Relaxed structures: Fm-3m TiN(100) on Fm-3m ErAs(100)

9 cells of TiN(100) on 5 of ErAs(100), with [01-1] along [01-3]; the film is strained by +1.1% and +1.1% in the plane and −0.2% along its normal. The learned potential PET-MAD placed the film on the substrate, for up to three pairs of terminations. DFT then relaxed up to 6 Å on each side of the interface, with the rest of the substrate held and the rest of the film rigid, and the same atoms of each slab alone.

The interface (25 As, 25 Er, 54 N and 54 Ti atoms), relaxed in r2SCAN+rVV10:
158
Lattice="4.0578 8.1156 0 -8.1156 4.0578 0 0 0 38.4" pbc="T T F"
As -2.031 2.033 6.641
As -6.089 6.09 6.641
As -2.031 6.09 6.641
As 2.027 6.091 6.641
As -2.031 10.148 6.641
Er -0.004 0.005 6.788
Er -4.061 4.063 6.788
Er -0.004 4.063 6.788
Er -4.061 8.12 6.788
Er -0.004 8.12 6.788
As -0.004 0.002 9.623
Er -2.031 2.031 9.591
As -4.062 4.06 9.623
As -0.004 4.06 9.623
Er -6.089 6.089 9.591
Er -2.031 6.089 9.591
Er 2.027 6.089 9.591
As -4.061 8.118 9.623
As -0.004 8.118 9.623
Er -2.031 10.146 9.591
Er 0 0 12.514
As -2.029 2.029 12.514
Er -4.058 4.058 12.514
Er 0 4.058 12.514
As -6.087 6.087 12.514
As -2.029 6.087 12.514
As 2.029 6.087 12.514
Er -4.058 8.116 12.514
Er 0 8.116 12.514
As -2.029 10.145 12.514
As -4.053 4.062 15.341
Er -2.002 2.035 15.371
As -8.109 4.054 15.382
As 0.009 4.064 15.431
Er -6.095 6.108 15.381
Er -2.013 6.095 15.382
Er 2.042 6.065 15.382
As -4.051 8.11 15.425
As 0.017 8.109 15.383
Er -2.032 10.123 15.369
Er -3.999 4.053 18.039
Er -0.022 0.041 18.156
Er -0.07 8.075 18.154
As -2.048 2.037 18.306
Er 0.075 3.941 18.334
As -6.059 6.022 18.322
As -2.036 6.077 18.345
As 2.056 6.11 18.337
Er -3.989 8.222 18.305
As -1.96 10.167 18.292
N 0.324 3.502 20.954
N -3.741 8.8 20.979
N -0.963 0.693 21.09
Ti -1.714 2.75 21.13
N -0.945 7.538 21.076
Ti -1.675 9.559 21.115
N -3.723 2.105 21.168
N -6.416 3.472 21.164
N -2.39 4.766 21.177
Ti -7.036 5.484 21.163
Ti -0.337 5.541 21.228
N -5.028 6.133 21.205
Ti -3.006 6.764 21.181
Ti -5.771 8.196 21.215
Ti -4.422 10.838 21.226
Ti -4.406 4.122 21.322
N 1.69 6.159 21.26
Ti 1.087 8.176 21.269
Ti -0.961 0.761 23.243
N -1.679 2.761 23.193
Ti 0.326 3.442 23.216
N -4.387 4.12 23.245
N -7.079 5.478 23.199
N -0.327 5.484 23.212
N -3.023 6.817 23.206
Ti -1.013 7.539 23.242
N -5.741 8.178 23.203
N 1.04 8.179 23.225
Ti -3.689 8.83 23.221
N -1.68 9.535 23.19
N -4.386 10.874 23.21
Ti -3.708 2.081 23.26
Ti -6.439 3.425 23.257
Ti -2.333 4.779 23.263
Ti 1.707 6.131 23.289
Ti -5.066 6.178 23.268
N -0.999 0.735 25.341
Ti -1.661 2.76 25.313
N 0.355 3.447 25.332
Ti -4.382 4.114 25.33
Ti -7.098 5.483 25.313
Ti -0.336 5.468 25.317
Ti -3.016 6.837 25.314
N -0.996 7.502 25.341
Ti -5.732 8.169 25.314
Ti 1.028 8.192 25.321
N -3.707 8.853 25.334
Ti -1.687 9.521 25.313
Ti -4.367 10.882 25.317
N -3.705 2.093 25.354
N -6.407 3.446 25.351
N -2.354 4.795 25.352
N -5.054 6.146 25.355
N 1.704 6.151 25.363
Ti -1 0.739 27.434
Ti -3.705 2.091 27.434
N -1.673 2.766 27.406
Ti -6.41 3.444 27.434
Ti 0.353 3.444 27.434
N -4.378 4.119 27.406
Ti -2.352 4.797 27.434
N -7.084 5.471 27.406
N -0.321 5.471 27.406
Ti -5.057 6.149 27.434
Ti 1.706 6.149 27.434
N -3.026 6.824 27.406
Ti -1 7.502 27.434
N -5.731 8.176 27.406
N 1.032 8.176 27.406
Ti -3.705 8.854 27.434
N -1.673 9.529 27.406
N -4.378 10.882 27.406
N -0.997 0.737 29.528
N -3.702 2.089 29.528
Ti -1.675 2.766 29.508
N -6.407 3.442 29.528
N 0.356 3.442 29.528
Ti -4.38 4.119 29.508
N -2.349 4.794 29.528
Ti -7.085 5.471 29.508
Ti -0.322 5.471 29.508
N -5.055 6.147 29.528
N 1.708 6.147 29.528
Ti -3.028 6.824 29.508
N -0.997 7.5 29.528
Ti -5.733 8.177 29.508
Ti 1.03 8.177 29.508
N -3.702 8.852 29.528
Ti -1.675 9.529 29.508
Ti -4.38 10.882 29.508
Ti -0.997 0.737 31.498
Ti -3.702 2.09 31.498
Ti -6.407 3.442 31.498
Ti 0.356 3.442 31.498
Ti -2.35 4.795 31.498
Ti -5.055 6.147 31.498
Ti 1.708 6.147 31.498
Ti -0.997 7.5 31.498
Ti -3.702 8.852 31.498
N -1.673 2.768 31.669
N -4.378 4.12 31.669
N -7.083 5.473 31.669
N -0.32 5.473 31.669
N -3.025 6.825 31.669
N -5.73 8.178 31.669
N 1.033 8.178 31.669
N -1.673 9.53 31.669
N -4.378 10.883 31.669

The strained slab of Fm-3m TiN(100) alone (54 N and 54 Ti atoms), relaxed in r2SCAN+rVV10:
108
Lattice="4.0578 8.1156 0 -8.1156 4.0578 0 0 0 24" pbc="T T F"
N -0.988 0.739 6.729
N -3.693 2.092 6.729
N -6.398 3.444 6.729
N 0.365 3.444 6.729
N -2.341 4.797 6.729
N -5.046 6.15 6.729
N 1.717 6.149 6.729
N -0.988 7.502 6.729
N -3.693 8.855 6.729
Ti -1.665 2.768 6.889
Ti -4.37 4.12 6.889
Ti -7.075 5.473 6.889
Ti -0.312 5.473 6.889
Ti -3.017 6.826 6.889
Ti -5.722 8.178 6.889
Ti 1.041 8.178 6.889
Ti -1.664 9.531 6.889
Ti -4.369 10.883 6.889
N -1.664 2.768 8.846
N -4.37 4.121 8.846
N -7.075 5.473 8.846
N -0.312 5.473 8.846
N -3.017 6.826 8.846
N -5.722 8.178 8.846
N 1.041 8.179 8.846
N -1.664 9.531 8.846
N -4.37 10.884 8.846
Ti -0.988 0.739 8.907
Ti -3.693 2.092 8.907
Ti -6.399 3.445 8.907
Ti 0.365 3.444 8.907
Ti -2.341 4.797 8.907
Ti -5.046 6.15 8.907
Ti 1.717 6.15 8.907
Ti -0.988 7.502 8.907
Ti -3.693 8.855 8.907
Ti -1.664 2.768 10.946
Ti -4.369 4.121 10.946
Ti -7.074 5.473 10.946
Ti -0.311 5.473 10.946
Ti -3.017 6.826 10.946
Ti -5.722 8.178 10.946
Ti 1.041 8.178 10.946
Ti -1.664 9.531 10.946
Ti -4.369 10.884 10.946
N -0.988 0.739 10.985
N -3.693 2.092 10.985
N -6.398 3.444 10.985
N 0.365 3.445 10.985
N -2.341 4.797 10.985
N -5.046 6.15 10.985
N 1.717 6.15 10.985
N -0.988 7.502 10.985
N -3.693 8.855 10.985
N -1.663 2.767 13.04
N -4.368 4.12 13.04
N -7.073 5.472 13.04
N -0.31 5.472 13.04
N -3.015 6.825 13.04
N -5.72 8.177 13.04
N 1.043 8.177 13.04
N -1.663 9.53 13.04
N -4.368 10.883 13.04
Ti -0.989 0.74 13.068
Ti -3.694 2.092 13.068
Ti -6.399 3.445 13.068
Ti 0.364 3.445 13.068
Ti -2.341 4.798 13.068
Ti -5.047 6.15 13.068
Ti 1.716 6.15 13.068
Ti -0.989 7.503 13.068
Ti -3.694 8.855 13.068
Ti -1.664 2.767 15.142
Ti -4.369 4.12 15.142
Ti -7.075 5.473 15.142
Ti -0.312 5.473 15.142
Ti -3.017 6.825 15.142
Ti -5.722 8.178 15.142
Ti 1.041 8.178 15.142
Ti -1.664 9.53 15.142
Ti -4.369 10.883 15.142
N -0.986 0.738 15.162
N -3.691 2.09 15.162
N -6.397 3.443 15.162
N 0.367 3.443 15.162
N -2.339 4.795 15.162
N -5.044 6.148 15.162
N 1.719 6.148 15.162
N -0.986 7.501 15.162
N -3.691 8.853 15.162
Ti -0.986 0.738 17.132
Ti -3.692 2.091 17.132
Ti -6.397 3.443 17.132
Ti 0.366 3.443 17.132
Ti -2.339 4.796 17.132
Ti -5.044 6.148 17.132
Ti 1.719 6.148 17.132
Ti -0.986 7.501 17.132
Ti -3.692 8.854 17.132
N -1.662 2.768 17.303
N -4.367 4.121 17.303
N -7.072 5.474 17.303
N -0.309 5.474 17.303
N -3.014 6.826 17.303
N -5.72 8.179 17.303
N 1.043 8.179 17.303
N -1.662 9.531 17.303
N -4.367 10.884 17.303
